Relaxed surfaces of Nb7Ge2N6 (P-6m2)

Miller indices refer to the conventional cell with roughly a = 3.0 Å, c = 23.5 Å. A slab's termination, or an adsorbate's site, needn't be the most stable one. Unless it was free, the lattice is the bulk crystal's, which may come from another functional.

A (0001) slab (2 Ge, 6 N and 7 Nb atoms), relaxed in r2SCAN:
15
Lattice="2.9858 0 0 -1.4929 2.5858 0 0 0 35.6279" pbc="T T F"
Ge 0 1.724 7.191
Nb 1.493 0.862 9.505
N 0 0 10.896
Nb 0 1.724 12.245
N 0 0 13.65
Nb 1.493 0.862 15.035
N 0 0 16.426
Nb 0 1.724 17.814
N 0 0 19.202
Nb 1.493 0.862 20.593
N 0 0 21.978
Nb 0 1.724 23.383
N 0 0 24.732
Nb 1.493 0.862 26.123
Ge 0 1.724 28.437
